Relaxed structures: P-3m1 SrMg2As2(0001) on F-43m GaAs(111)A

3 cells of SrMg2As2(0001) on 4 of GaAs(111)A, with [01-10] along [10-1]; the film is strained by +4.8% and +4.8% in the plane and −2.7% along its normal. The learned potential PET-MAD placed the film on the substrate, for up to three pairs of terminations. DFT then relaxed up to 6 Å on each side of the interface, with the rest of the substrate held and the rest of the film rigid, and the same atoms of each slab alone.

The interface (46 As, 28 Ga, 18 Mg and 9 Sr atoms), relaxed in r2SCAN+rVV10:
101
Lattice="7.9899 0 0 3.9949 6.9194 0 0 0 56" pbc="T T F"
Ga 7.988 0.003 6.69
As 3.997 2.302 7.555
As 7.989 2.205 7.98
As 5.909 5.815 7.969
As 10.079 5.814 7.975
Ga 3.997 0.145 8.637
Ga 2.13 3.381 8.632
Ga 5.86 3.387 8.637
Ga 4.004 6.919 9.198
As 5.996 3.461 11.165
As 9.984 3.462 11.162
As 7.991 6.913 11.164
As 3.994 6.918 11.501
Ga 1.998 1.153 12.054
Ga 5.992 1.153 12.054
Ga 3.995 4.613 12.054
Ga 7.99 4.613 12.054
As 1.998 1.153 14.5
As 5.992 1.153 14.5
As 3.995 4.613 14.5
As 7.99 4.613 14.5
Ga 3.995 2.307 15.316
Ga 7.99 2.307 15.316
Ga 5.992 5.766 15.316
Ga 9.987 5.766 15.316
As 3.995 2.307 17.762
As 7.99 2.307 17.762
As 5.992 5.766 17.762
As 9.987 5.766 17.762
Ga 0 0 18.578
Ga 3.995 0 18.578
Ga 1.998 3.46 18.578
Ga 5.992 3.46 18.578
As 0 0 21.024
As 3.995 0 21.024
As 1.998 3.46 21.024
As 5.992 3.46 21.024
Ga 1.998 1.153 21.839
Ga 5.992 1.153 21.839
Ga 3.995 4.613 21.839
Ga 7.99 4.613 21.839
As 2.024 1.055 24.281
As 6.061 1.228 24.282
As 3.902 4.642 24.279
As 8.002 4.61 24.293
Ga 3.991 2.312 24.971
Ga 8.119 2.319 25.136
Ga 5.952 5.64 25.131
Ga 9.918 5.873 25.143
As 3.981 2.316 27.468
As 8.311 2.191 27.575
As 5.749 5.529 27.571
As 9.945 6.105 27.583
Ga 6.21 3.172 28.206
Ga 10.103 3.795 28.217
Ga 7.652 6.871 28.191
Mg 4.024 6.915 29.113
Mg 7.971 4.621 30.114
Mg 3.981 2.312 30.193
As 2.792 0.019 30.697
As 6.561 2.433 30.705
As 10.576 4.48 30.708
Sr 5.384 0.002 32.528
Sr 9.269 2.244 32.532
Sr 5.277 4.68 32.53
As 7.974 0.001 34.401
As 3.981 2.308 34.406
As 7.975 4.615 34.4
Mg 2.65 0 35.185
Mg 6.645 2.307 35.185
Mg 10.639 4.613 35.185
Mg 7.975 -0.001 37.075
Mg 3.98 2.306 37.075
Mg 7.975 4.612 37.075
As 2.649 0 37.855
As 6.644 2.306 37.855
As 10.639 4.612 37.855
Sr 9.307 2.306 39.727
Sr 5.313 4.612 39.727
Sr 9.307 6.919 39.727
As 7.976 0.001 41.598
As 3.981 2.307 41.598
As 7.976 4.614 41.598
Mg 2.65 0 42.376
Mg 6.645 2.307 42.376
Mg 10.639 4.613 42.376
Mg 7.975 -0.001 44.266
Mg 3.98 2.306 44.266
Mg 7.975 4.612 44.266
As 2.649 0 45.046
As 6.644 2.306 45.046
As 10.639 4.612 45.046
Sr 5.313 0.003 46.891
Sr 9.308 2.309 46.891
Sr 5.313 4.616 46.891
As 3.974 2.305 48.844
As 7.969 4.612 48.844
As 11.964 6.918 48.844
Mg 2.642 0 49.346
Mg 6.637 2.306 49.346
Mg 10.632 4.612 49.346

The strained slab of P-3m1 SrMg2As2(0001) alone (18 As, 18 Mg and 9 Sr atoms), relaxed in r2SCAN+rVV10:
45
Lattice="7.9899 0 0 3.9949 6.9194 0 0 0 33.6" pbc="T T F"
Mg 7.971 -0.001 7.181
Mg 3.98 2.306 7.18
Mg 7.976 4.615 7.18
As 6.644 2.304 7.69
As 10.64 4.607 7.689
As 6.642 6.918 7.693
Sr 9.306 2.302 9.638
Sr 5.313 4.607 9.636
Sr 9.306 6.913 9.631
As 3.979 2.303 11.479
As 7.974 4.609 11.479
As 11.97 6.914 11.478
Mg 6.644 2.303 12.259
Mg 10.639 4.61 12.259
Mg 6.644 6.916 12.259
Mg 3.979 2.303 14.149
Mg 7.974 4.609 14.149
Mg 11.969 6.916 14.149
As 6.644 2.303 14.929
As 10.639 4.609 14.929
As 6.644 6.916 14.929
Sr 9.307 2.303 16.802
Sr 5.312 4.609 16.802
Sr 9.307 6.916 16.802
As 3.98 2.304 18.672
As 7.975 4.611 18.672
As 11.97 6.917 18.672
Mg 6.644 2.303 19.451
Mg 10.639 4.61 19.451
Mg 6.644 6.916 19.451
Mg 3.979 2.303 21.341
Mg 7.974 4.609 21.341
Mg 11.969 6.916 21.341
As 6.644 2.303 22.121
As 10.639 4.609 22.121
As 6.644 6.916 22.121
Sr 5.312 0 23.965
Sr 9.307 2.306 23.965
Sr 5.312 4.613 23.965
As 3.974 2.302 25.918
As 7.969 4.609 25.918
As 11.964 6.915 25.918
Mg 6.637 2.303 26.42
Mg 10.632 4.609 26.42
Mg 6.637 6.916 26.42

The interface (46 As, 28 Ga, 18 Mg and 9 Sr atoms), relaxed in r2SCAN+rVV10:
101
Lattice="7.9899 0 0 3.9949 6.9194 0 0 0 56" pbc="T T F"
As 4.051 2.331 6.922
As 7.944 2.33 6.924
As 5.997 5.704 6.919
Ga 0.418 0.232 8.02
Ga 3.59 0.231 8.017
Ga 2.004 2.982 8.018
Ga 5.997 3.459 7.999
As 9.989 3.481 10.427
As 8.008 6.909 10.43
As 11.969 6.908 10.43
As 5.994 3.458 10.453
Ga 1.998 1.155 11.255
Ga 5.993 1.17 11.251
Ga 4.011 4.605 11.252
Ga 7.975 4.605 11.251
As 1.998 1.153 13.709
As 5.992 1.153 13.709
As 3.995 4.613 13.709
As 7.99 4.613 13.709
Ga 3.995 2.307 14.524
Ga 7.99 2.307 14.524
Ga 5.992 5.766 14.524
Ga 9.987 5.766 14.524
As 3.995 2.307 16.971
As 7.99 2.307 16.971
As 5.992 5.766 16.971
As 9.987 5.766 16.971
Ga 0 0 17.786
Ga 3.995 0 17.786
Ga 1.998 3.46 17.786
Ga 5.992 3.46 17.786
As 0 0 20.232
As 3.995 0 20.232
As 1.998 3.46 20.232
As 5.992 3.46 20.232
Ga 1.998 1.153 21.048
Ga 5.992 1.153 21.048
Ga 3.995 4.613 21.048
Ga 7.99 4.613 21.048
As 1.998 1.153 23.494
As 5.992 1.153 23.494
As 3.995 4.613 23.494
As 7.99 4.613 23.494
Ga 9.99 5.781 24.187
Ga 7.979 2.311 24.327
Ga 5.981 5.785 24.332
Ga 4.009 2.287 24.355
As 10 5.597 26.544
As 3.983 2.159 26.816
As 7.896 2.39 26.827
As 5.891 5.84 26.847
Ga 7.718 0.039 27.568
Ga 8.144 6.713 27.563
Ga 2.049 3.411 27.712
Ga 5.787 3.555 27.732
Mg 7.924 2.657 29.62
Mg 6.138 6.715 29.68
As 6.99 0.065 30.022
Mg 3.012 4.138 29.989
As 8.718 6.022 29.983
As 5.758 4.085 30.265
As 1.875 1.964 31.142
Sr 4.684 1.669 32.163
Sr 8.402 4.192 32.627
Sr 4.557 6.548 32.701
As 7.118 1.886 34.396
As 3.166 4.221 34.359
As 7.183 6.496 34.401
Mg 1.831 1.89 35.168
Mg 5.826 4.197 35.168
Mg 9.82 6.503 35.168
Mg 7.156 1.89 37.058
Mg 3.161 4.196 37.058
Mg 7.156 6.503 37.058
As 1.83 1.89 37.838
As 5.825 4.196 37.838
As 9.82 6.503 37.838
Sr 4.494 1.889 39.71
Sr 8.488 4.196 39.71
Sr 4.494 6.502 39.71
As 7.157 1.891 41.581
As 3.162 4.197 41.581
As 7.157 6.504 41.581
Mg 1.831 1.89 42.359
Mg 5.826 4.197 42.359
Mg 9.82 6.503 42.359
Mg 7.156 1.89 44.249
Mg 3.161 4.196 44.249
Mg 7.156 6.503 44.249
As 1.83 1.89 45.029
As 5.825 4.196 45.029
As 9.82 6.503 45.029
Sr 4.494 1.893 46.874
Sr 8.489 4.2 46.874
Sr 4.494 6.506 46.874
As 7.15 1.889 48.827
As 3.155 4.196 48.827
As 7.15 6.502 48.827
Mg 1.823 1.89 49.329
Mg 5.818 4.196 49.329
Mg 9.813 6.503 49.329
